Relaxed structures: Al0.3125Ga0.6875N/AlN on Al0.4375Ga0.5625N(0001)

Each layer is strained to the substrate's lattice, and an alloy is one quasirandom cell.

Bulk AlN, strained in its (0001) plane (AlN), relaxed in r2SCAN+rVV10:
{"group": "P6_3mc", "cell": {"a": 3.147, "c": 4.928}, "sites": [["Al", "2b", "1/3", "2/3", 0.2446], ["N", "2b", "1/3", "2/3", 0.6304]]}

A superlattice of the two layers (33 Al, 15 Ga and 48 N atoms), relaxed in r2SCAN:
96
Lattice="6.294 0 0 -3.147 5.4508 0 0 0 30.1749" pbc="T T T"
N 1.539 0.891 0.665
N 4.755 0.888 0.657
N 0.002 3.633 0.684
N 3.144 3.672 0.669
Al -0.003 1.816 1.259
Ga 3.15 1.813 1.273
Al -1.572 4.542 1.254
Al 1.571 4.546 1.264
N -1.571 4.544 3.147
N -0.036 1.796 3.159
N 3.181 1.794 3.229
N 1.57 4.584 3.167
Ga 1.563 0.908 3.813
Al 4.73 0.906 3.809
Ga 0 3.63 3.8
Ga 3.146 3.641 3.803
N 4.76 0.927 5.72
N 1.537 0.927 5.778
N 0 3.594 5.767
N 3.148 3.637 5.757
Al -0.006 1.815 6.376
Ga 3.154 1.812 6.376
Ga -1.569 4.542 6.391
Ga 1.57 4.549 6.378
N -0.003 1.819 8.282
N 3.149 1.816 8.345
N 1.57 4.544 8.339
N -1.571 4.541 8.351
Ga 1.564 0.914 8.973
Ga 4.729 0.911 8.975
Ga 0.002 3.625 8.983
Ga 3.144 3.636 8.982
N 1.535 0.894 10.943
N 4.758 0.89 10.937
N 3.144 3.673 10.949
N 0.002 3.63 10.965
Al -0.003 1.817 11.537
Ga 3.149 1.815 11.536
Al -1.572 4.542 11.52
Al 1.572 4.546 11.532
N -0.036 1.797 13.439
N -1.573 4.543 13.413
N 1.572 4.585 13.435
N 3.182 1.797 13.495
Ga 1.567 0.906 14.083
Al 4.727 0.905 14.08
Ga 0 3.635 14.073
Ga 3.146 3.642 14.08
N 1.571 0.906 16.047
N 4.724 0.907 15.991
N 0 3.634 16.041
N 3.148 3.637 16.046
Al -0.005 1.814 16.599
Al 3.153 1.814 16.592
Al -1.573 4.542 16.609
Al 1.573 4.548 16.599
N -0.003 1.816 18.495
N 3.15 1.815 18.491
N -1.573 4.542 18.501
N 1.573 4.545 18.494
Al 1.574 0.909 19.069
Al 4.72 0.909 19.074
Al 0.001 3.633 19.071
Al 3.147 3.633 19.069
N 1.574 0.909 20.963
N 4.721 0.908 20.966
N 0.001 3.633 20.965
N 3.147 3.633 20.963
Al 0.001 1.817 21.54
Al 3.147 1.817 21.54
Al -1.574 4.542 21.538
Al 1.574 4.542 21.54
N 0 1.816 23.434
N 3.147 1.817 23.434
N -1.574 4.542 23.433
N 1.574 4.542 23.434
Al 1.574 0.908 24.01
Al 4.721 0.908 24.009
Al 0 3.634 24.007
Al 3.147 3.634 24.009
N 1.574 0.908 25.905
N 4.72 0.908 25.904
N 0 3.634 25.901
N 3.148 3.633 25.904
Al 0 1.818 26.478
Al 3.147 1.817 26.482
Al -1.573 4.541 26.481
Al 1.573 4.541 26.478
N 0 1.819 28.371
N 3.146 1.817 28.379
N -1.572 4.54 28.375
N 1.572 4.54 28.371
Al 1.571 0.908 28.949
Al 4.723 0.906 28.944
Al 0.001 3.633 28.956
Al 3.145 3.636 28.95

A superlattice of the two layers (31 Al, 17 Ga and 48 N atoms), relaxed in r2SCAN:
96
Lattice="6.294 0 0 -3.147 5.4508 0 0 0 30.1749" pbc="T T T"
N -0.034 1.796 0.633
N 3.182 1.794 0.641
N -1.571 4.544 0.622
N 1.571 4.584 0.641
Ga 1.571 0.911 1.271
Al 4.724 0.91 1.263
Ga 0.001 3.63 1.269
Ga 3.146 3.633 1.26
N 1.54 0.929 3.232
N 4.756 0.929 3.172
N 0 3.594 3.228
N 3.148 3.633 3.211
Al -0.006 1.814 3.825
Ga 3.154 1.812 3.836
Ga -1.57 4.543 3.843
Ga 1.572 4.55 3.83
N -0.003 1.818 5.728
N 3.149 1.816 5.797
N -1.572 4.541 5.798
N 1.571 4.543 5.787
Ga 1.563 0.913 6.418
Ga 4.73 0.91 6.421
Ga 0.002 3.624 6.425
Ga 3.145 3.636 6.429
N 1.536 0.893 8.384
N 4.758 0.889 8.379
N 0.002 3.63 8.403
N 3.144 3.672 8.394
Al -0.003 1.817 8.974
Ga 3.149 1.813 8.979
Al -1.571 4.542 8.961
Al 1.57 4.546 8.973
N -0.036 1.797 10.869
N 3.181 1.794 10.934
N -1.57 4.544 10.853
N 1.57 4.585 10.874
Ga 1.564 0.908 11.518
Al 4.73 0.907 11.515
Ga 0.001 3.631 11.509
Ga 3.146 3.641 11.506
N 4.761 0.928 13.422
N 1.536 0.928 13.48
N 0.001 3.593 13.474
N 3.148 3.637 13.456
Al -0.006 1.814 14.083
Ga 3.155 1.812 14.077
Ga -1.571 4.543 14.093
Ga 1.572 4.55 14.084
N -0.003 1.816 15.991
N 3.15 1.816 16.044
N 1.573 4.545 16.048
N -1.573 4.542 16.053
Al 1.568 0.913 16.596
Al 4.725 0.912 16.603
Al 0 3.627 16.599
Al 3.147 3.633 16.607
N 1.571 0.911 18.49
N 4.723 0.91 18.494
N 0.001 3.63 18.492
N 3.146 3.633 18.496
Al 0 1.817 19.072
Al 3.146 1.817 19.066
Al -1.573 4.543 19.064
Al 1.573 4.542 19.066
N 0 1.817 20.96
N 3.147 1.816 20.957
N -1.573 4.543 20.955
N 1.573 4.543 20.957
Al 1.574 0.908 21.531
Al 4.72 0.908 21.531
Al 0 3.634 21.531
Al 3.147 3.634 21.528
N 1.574 0.908 23.421
N 4.72 0.908 23.42
N -0.001 3.634 23.421
N 3.147 3.634 23.419
Al 0 1.817 23.993
Al 3.147 1.817 23.992
Al -1.574 4.542 23.995
Al 1.574 4.542 23.993
N 0 1.817 25.882
N 3.147 1.818 25.882
N -1.574 4.542 25.887
N 1.574 4.542 25.882
Al 1.574 0.91 26.456
Al 4.72 0.908 26.452
Al 0.001 3.633 26.457
Al 3.146 3.633 26.459
N 1.574 0.911 28.347
N 4.72 0.908 28.339
N 0.002 3.633 28.347
N 3.145 3.632 28.351
Al -0.003 1.815 28.917
Al 3.15 1.814 28.92
Al -1.573 4.543 28.912
Al 1.572 4.546 28.921
